Relaxed structures from a DFT study of one Na atom on free-standing monolayer 1H-MoS2 with O in place of both S atoms of one column

They can include metastable forms and reference structures, such as a clean host or a free molecule. Learned potentials proposed many of the starting structures, and made any amorphous part.

A slab (Mo27NaO2S52, net moment 1 μB), relaxed in r2SCAN+rVV10:
82
Lattice="14.2758 8.2421 0 -14.2758 8.2421 0 0 0 17" pbc="T T F"
S -4.757 2.748 6.135
S -1.572 2.689 6.135
S 1.566 2.684 6.13
S 4.75 2.746 6.13
S -9.539 5.508 6.13
S -6.355 5.499 6.133
S -3.172 5.474 6.134
S -0.002 5.474 6.131
S 3.164 5.477 6.132
S 6.347 5.499 6.132
S 9.534 5.508 6.13
S -7.954 8.249 6.132
S -4.761 8.243 6.133
S -1.591 8.236 6.133
S 1.582 8.236 6.133
S 4.755 8.245 6.134
S -11.171 8.262 6.13
S 7.946 8.253 6.136
S 11.161 8.261 6.138
S -6.343 10.994 6.132
S -3.158 11.002 6.135
S -0.002 10.995 6.133
S 3.152 11.005 6.133
S 6.335 10.994 6.134
S -1.544 13.783 6.137
S 1.54 13.783 6.133
O 0.005 0.007 6.533
Mo -1.47 0.855 7.675
Mo 1.48 0.858 7.682
Mo -3.167 3.641 7.689
Mo 0.003 3.632 7.682
Mo 3.156 3.638 7.685
Mo -6.351 3.666 7.688
Mo 6.341 3.664 7.684
Mo -11.132 6.434 7.681
Mo -7.948 6.418 7.683
Mo -4.76 6.405 7.685
Mo -1.589 6.397 7.685
Mo 1.581 6.397 7.683
Mo 4.753 6.406 7.684
Mo 7.941 6.417 7.685
Mo 11.126 6.427 7.682
Mo -9.55 9.162 7.684
Mo -6.354 9.16 7.684
Mo -3.172 9.162 7.686
Mo -0.004 9.156 7.686
Mo 3.164 9.165 7.685
Mo 6.345 9.161 7.686
Mo 9.536 9.17 7.692
Mo -4.751 11.916 7.684
Mo -1.569 11.92 7.69
Mo 1.566 11.926 7.687
Mo 4.742 11.915 7.684
Mo 0.002 14.789 7.674
O 0.007 0.007 8.876
S -1.565 2.686 9.231
S 1.566 2.685 9.234
S 4.752 2.747 9.237
S -4.761 2.754 9.243
S -9.54 5.509 9.235
S -6.357 5.502 9.237
S -3.172 5.479 9.238
S -0.001 5.474 9.235
S 3.164 5.478 9.235
S 6.346 5.497 9.235
S 9.532 5.506 9.236
S -7.953 8.248 9.235
S -4.763 8.243 9.235
S -1.591 8.235 9.237
S 1.583 8.234 9.236
S 4.754 8.243 9.236
S 7.939 8.25 9.238
S -11.171 8.261 9.233
S 11.164 8.257 9.232
S -6.345 10.994 9.235
S -3.164 10.998 9.237
S 0.002 10.99 9.241
S 3.155 11.004 9.237
S 6.332 10.994 9.237
S -1.545 13.786 9.231
S 1.54 13.791 9.23
Na 13.492 7.793 10.87

A slab (Mo27NaO2S52, net moment 1 μB), relaxed in r2SCAN+rVV10:
82
Lattice="14.2758 8.2421 0 -14.2758 8.2421 0 0 0 17" pbc="T T F"
S -4.759 2.748 6.129
S -1.573 2.692 6.132
S 1.568 2.682 6.127
S 4.751 2.744 6.128
S -9.537 5.506 6.124
S -6.354 5.5 6.129
S -3.174 5.476 6.129
S 0 5.474 6.126
S 3.166 5.475 6.13
S 6.348 5.497 6.129
S 9.536 5.505 6.126
S -7.953 8.249 6.127
S -4.761 8.244 6.129
S -1.589 8.237 6.128
S 1.582 8.236 6.127
S 4.757 8.242 6.129
S -11.169 8.26 6.125
S 7.946 8.252 6.131
S 11.159 8.258 6.132
S -6.343 10.995 6.128
S -3.158 11.004 6.13
S -0.001 10.996 6.126
S 3.155 11.004 6.126
S 6.336 10.992 6.129
S -1.54 13.785 6.127
S 1.539 13.783 6.125
O -14.269 8.239 6.527
Mo -1.466 0.847 7.662
Mo -3.176 3.643 7.685
Mo 0.008 3.633 7.677
Mo 3.158 3.635 7.684
Mo -6.351 3.666 7.683
Mo 6.343 3.664 7.681
Mo -11.133 6.428 7.675
Mo -7.948 6.418 7.679
Mo -4.76 6.408 7.681
Mo -1.588 6.397 7.68
Mo 1.581 6.398 7.679
Mo 4.755 6.405 7.681
Mo 7.942 6.416 7.681
Mo -12.796 9.094 7.675
Mo -9.548 9.159 7.68
Mo -6.354 9.16 7.68
Mo -3.171 9.163 7.68
Mo -0.003 9.158 7.679
Mo 3.165 9.164 7.679
Mo 6.346 9.159 7.681
Mo 9.534 9.171 7.685
Mo -4.751 11.915 7.68
Mo -1.568 11.929 7.683
Mo 1.569 11.928 7.679
Mo 4.743 11.914 7.678
Mo -3.142 14.661 7.677
Mo 0.002 14.778 7.674
O -14.27 8.239 8.87
S -1.565 2.69 9.222
S 1.563 2.678 9.232
S -4.764 2.751 9.239
S -9.539 5.506 9.229
S -6.356 5.503 9.232
S -3.174 5.482 9.233
S 0 5.474 9.23
S 3.166 5.479 9.232
S 6.348 5.497 9.232
S 9.536 5.504 9.231
S -7.952 8.247 9.231
S -4.761 8.245 9.231
S -1.588 8.238 9.231
S 1.583 8.236 9.231
S 4.755 8.243 9.231
S 7.941 8.249 9.233
S -11.17 8.256 9.227
S 11.165 8.252 9.222
S -9.521 10.985 9.234
S -6.342 10.994 9.232
S -3.161 11.002 9.231
S 0.002 10.993 9.233
S 3.156 11.004 9.23
S 6.331 10.993 9.232
S -1.538 13.79 9.231
S 1.541 13.785 9.225
Na -0.777 0.449 10.876

A slab (Mo27NaO2S52, net moment 1 μB), relaxed in r2SCAN+rVV10:
82
Lattice="14.2758 8.2421 0 -14.2758 8.2421 0 0 0 17" pbc="T T F"
S -1.572 2.697 6.135
S 1.57 2.697 6.135
S -4.757 2.755 6.132
S 4.755 2.755 6.132
S -9.537 5.516 6.128
S -6.352 5.511 6.131
S -3.173 5.486 6.133
S -0.001 5.483 6.128
S 3.171 5.486 6.133
S 6.349 5.511 6.132
S 9.535 5.517 6.128
S -1.587 8.248 6.129
S 1.585 8.248 6.129
S -11.165 8.269 6.131
S -7.952 8.262 6.131
S -4.761 8.254 6.131
S 4.759 8.254 6.131
S 7.95 8.261 6.131
S 11.163 8.269 6.131
S -6.34 11.006 6.131
S -3.159 11.015 6.13
S -0.001 11.007 6.128
S 3.157 11.015 6.13
S 6.338 11.006 6.131
S -1.539 13.795 6.127
S 1.537 13.795 6.127
O -0.001 0.002 6.531
Mo -1.473 0.855 7.671
Mo 1.472 0.855 7.672
Mo -0.001 3.645 7.679
Mo 3.17 3.65 7.689
Mo -6.348 3.677 7.685
Mo -3.172 3.65 7.688
Mo 6.346 3.677 7.685
Mo -11.136 6.433 7.679
Mo -7.946 6.43 7.682
Mo -4.76 6.418 7.683
Mo -1.585 6.409 7.682
Mo 1.583 6.409 7.682
Mo 4.757 6.418 7.684
Mo 7.944 6.43 7.683
Mo 11.134 6.433 7.679
Mo -9.543 9.174 7.686
Mo -6.353 9.171 7.683
Mo -3.17 9.175 7.681
Mo -0.001 9.17 7.681
Mo 3.167 9.175 7.681
Mo 6.351 9.171 7.683
Mo 9.541 9.174 7.686
Mo -4.748 11.926 7.681
Mo -1.571 11.941 7.682
Mo 1.569 11.941 7.682
Mo 4.746 11.926 7.681
Mo -0.001 14.783 7.679
O -0.001 0.001 8.873
S -1.567 2.697 9.228
S 1.565 2.696 9.229
S -4.763 2.756 9.24
S 4.761 2.755 9.24
S -9.539 5.516 9.233
S -6.353 5.513 9.235
S -3.173 5.494 9.234
S -0.001 5.486 9.233
S 3.17 5.493 9.235
S 6.351 5.512 9.235
S 9.537 5.516 9.233
S -1.586 8.249 9.232
S 1.584 8.249 9.232
S -11.171 8.264 9.228
S -7.95 8.259 9.235
S -4.76 8.255 9.233
S 4.758 8.255 9.233
S 7.948 8.259 9.236
S 11.17 8.264 9.228
S -6.337 11.006 9.234
S -3.16 11.015 9.232
S -0.001 11.005 9.234
S 3.158 11.015 9.232
S 6.335 11.006 9.234
S -1.54 13.796 9.231
S 1.538 13.796 9.231
Na -0.007 0.904 10.873
